Relaxed structures: I4/mcm Mo2B(101) on Im-3m W(100)

4 cells of Mo2B(101) on 8 of W(100), with [1-1-1] along [01-1]; the film is strained by +1.6% and −2.7% in the plane and +0.4% along its normal. The learned potential PET-MAD placed the film on the substrate, for up to three pairs of terminations. DFT then relaxed up to 6 Å on each side of the interface, with the rest of the substrate held and the rest of the film rigid, and the same atoms of each slab alone.

The interface (28 B, 56 Mo and 64 W atoms), relaxed in r2SCAN+rVV10:
148
Lattice="3.1589 3.1589 0 -12.6354 12.6354 0 0 0 38.4" pbc="T T F"
W -1.573 1.579 7.324
W -4.732 4.738 7.324
W -1.573 4.738 7.324
W -7.891 7.897 7.324
W -4.732 7.897 7.324
W -11.05 11.056 7.324
W -7.891 11.056 7.324
W -11.05 14.214 7.324
W 0.002 0.001 8.719
W -3.156 3.159 8.719
W 0.002 3.159 8.719
W -6.315 6.318 8.719
W -3.156 6.318 8.719
W -9.474 9.477 8.719
W -6.315 9.477 8.719
W -9.474 12.636 8.719
W -1.579 1.579 10.369
W 1.58 1.579 10.369
W -4.738 4.738 10.369
W -1.579 4.738 10.369
W -7.897 7.897 10.369
W -4.738 7.897 10.369
W -11.055 11.056 10.369
W -7.897 11.056 10.369
W 0 0 11.913
W -3.159 3.159 11.913
W 0 3.159 11.913
W -6.318 6.318 11.913
W -3.159 6.318 11.913
W -9.476 9.476 11.913
W -6.318 9.477 11.913
W -9.476 12.635 11.913
W -1.556 1.627 13.518
W 1.602 1.618 13.496
W -1.564 4.767 13.525
W -4.756 7.867 13.509
W -1.579 7.895 13.536
W -7.933 11.017 13.481
W -4.769 11.008 13.502
W -7.903 14.216 13.487
W 0.06 0.094 15.048
W -6.402 12.541 15.028
W -9.49 12.632 15.027
W -3.115 3.218 15.103
W 0.062 3.259 15.106
W -3.165 6.319 15.12
W -6.4 9.378 15.058
W -3.211 9.42 15.083
W 1.744 1.769 16.611
W -8.052 10.851 16.585
W -7.899 14.183 16.599
W -1.444 1.735 16.709
W -1.481 4.844 16.713
W -4.843 7.822 16.693
W -1.606 7.909 16.741
W -4.903 10.897 16.654
W 0.353 0.388 18.133
W -6.67 12.263 18.134
W -2.977 3.358 18.212
W -3.34 9.401 18.211
W -9.503 12.534 18.154
W -3.216 6.315 18.343
W -6.684 9.236 18.253
W 0.328 3.327 18.433
Mo -1.208 5.105 19.842
Mo -4.923 7.787 19.839
Mo -8.645 10.386 19.883
B 0.605 1.549 20.109
Mo -1.504 2.219 20.249
Mo 2.588 2.613 20.173
Mo -1.992 7.937 20.196
Mo -5.745 10.568 20.293
B -3.042 3.948 20.418
B -7.399 12.241 20.353
B -3.574 9.669 20.452
Mo -10.198 12.746 20.609
Mo -3.27 5.965 21.645
Mo 0.553 3.469 21.657
Mo -7.047 8.512 21.681
B -1.732 4.133 21.821
B -5.512 6.678 21.816
B -6.206 12.305 21.839
Mo -7.943 13.885 21.77
Mo 0.377 0.772 22.309
Mo -0.469 6.139 22.304
Mo -4.247 8.633 22.324
Mo -8.147 11.092 22.315
B -10.134 14.534 22.292
Mo -1.987 7.999 23.448
Mo -1.292 2.451 23.461
Mo -5.872 10.435 23.452
Mo -9.92 12.693 23.562
B -0.047 4.407 23.831
B -3.916 6.806 23.84
B -8.818 14.72 23.755
B -7.816 9.23 23.851
Mo -6.184 7.522 24.044
Mo 1.605 2.793 24.128
Mo -2.298 5.112 24.052
Mo -6.969 13.054 24.071
Mo 0.555 0.744 25.31
Mo -0.234 6.272 25.31
Mo -4.183 8.641 25.31
Mo -8.131 11.01 25.31
B 1.476 4.607 25.604
B -2.473 6.976 25.604
B -6.421 9.345 25.604
B -10.37 11.714 25.604
Mo -0.507 3.442 25.893
Mo -4.455 5.811 25.893
Mo -5.245 11.339 25.893
Mo -9.193 13.708 25.893
Mo 1.779 2.758 27.119
Mo -2.17 5.127 27.119
Mo -6.118 7.496 27.119
Mo -6.908 13.024 27.119
B -0.266 1.6 27.323
B -1.056 7.128 27.323
B -5.004 9.497 27.323
B -8.953 11.866 27.323
Mo 0.698 5.488 27.706
Mo -3.251 7.858 27.706
Mo -7.199 10.227 27.706
Mo -11.148 12.596 27.706
Mo -0.331 3.394 28.884
Mo -4.28 5.763 28.884
Mo -5.07 11.291 28.884
Mo -9.018 13.66 28.884
B 1.454 1.753 29.314
B -2.494 4.122 29.314
B -6.443 6.491 29.314
B -7.232 12.019 29.314
Mo -0.659 0.666 29.515
Mo -1.449 6.194 29.515
Mo -5.397 8.564 29.515
Mo -9.346 10.933 29.515
Mo 0.806 5.442 30.703
Mo -3.142 7.811 30.703
Mo -7.091 10.181 30.703
Mo -11.04 12.55 30.703
B -1.281 4.276 30.834
B -5.229 6.646 30.834
B -6.019 12.173 30.834
B -9.968 14.543 30.834
Mo 0.483 2.748 31.143
Mo -3.465 5.117 31.143
Mo -7.414 7.486 31.143
Mo -8.203 13.014 31.143

The strained slab of I4/mcm Mo2B(101) alone (28 B and 56 Mo atoms), relaxed in r2SCAN+rVV10:
84
Lattice="3.1589 3.1589 0 -12.6354 12.6354 0 0 0 25.6" pbc="T T F"
Mo 2.855 2.937 7.242
Mo -1.093 5.306 7.242
Mo -5.042 7.675 7.242
Mo -8.99 10.044 7.243
B 0.943 1.707 7.557
B -3.005 4.076 7.557
B -3.795 9.604 7.557
B -7.744 11.973 7.556
Mo -1.39 2.429 7.697
Mo -2.18 7.957 7.696
Mo -6.129 10.326 7.697
Mo -10.077 12.695 7.696
Mo 0.59 3.582 8.86
Mo -3.358 5.952 8.86
Mo -7.307 8.321 8.86
Mo -8.097 13.849 8.86
B -1.751 4.216 9.125
B -5.699 6.585 9.125
B -6.489 12.113 9.125
B -10.438 14.482 9.125
Mo 0.289 0.659 9.513
Mo -0.5 6.187 9.513
Mo -4.449 8.556 9.513
Mo -8.397 10.925 9.513
Mo -1.33 2.438 10.682
Mo -2.12 7.966 10.682
Mo -6.068 10.335 10.682
Mo -10.017 12.704 10.682
B -0.109 4.402 11.044
B -4.058 6.772 11.044
B -8.007 9.141 11.044
B -8.796 14.669 11.045
Mo 1.551 2.734 11.271
Mo -2.398 5.104 11.271
Mo -6.346 7.473 11.271
Mo -7.136 13.001 11.271
Mo 0.427 0.702 12.514
Mo -0.363 6.23 12.514
Mo -4.311 8.599 12.514
Mo -8.26 10.968 12.514
B 1.348 4.565 12.808
B -2.601 6.934 12.808
B -6.549 9.303 12.808
B -10.498 11.672 12.808
Mo -0.635 3.4 13.097
Mo -4.583 5.769 13.097
Mo -5.373 11.297 13.097
Mo -9.322 13.666 13.097
Mo 1.65 2.716 14.323
Mo -2.298 5.085 14.323
Mo -6.247 7.454 14.323
Mo -7.036 12.982 14.323
B -0.395 1.558 14.527
B -1.184 7.086 14.527
B -5.133 9.455 14.527
B -9.081 11.824 14.527
Mo 0.57 5.446 14.91
Mo -3.379 7.816 14.91
Mo -7.327 10.185 14.91
Mo -11.276 12.554 14.91
Mo -0.46 3.352 16.088
Mo -4.408 5.721 16.088
Mo -5.198 11.249 16.088
Mo -9.147 13.618 16.088
B 1.326 1.71 16.518
B -2.623 4.08 16.518
B -3.412 9.608 16.518
B -7.361 11.977 16.518
Mo 2.372 3.783 16.719
Mo -1.577 6.152 16.719
Mo -5.526 8.521 16.719
Mo -9.474 10.891 16.719
Mo 0.678 5.4 17.907
Mo -3.271 7.769 17.907
Mo -7.219 10.138 17.907
Mo -11.168 12.508 17.907
B -1.409 4.234 18.038
B -5.358 6.603 18.038
B -6.147 12.131 18.038
B -10.096 14.501 18.038
Mo 0.355 2.706 18.347
Mo -3.593 5.075 18.347
Mo -4.383 10.603 18.347
Mo -8.332 12.972 18.347
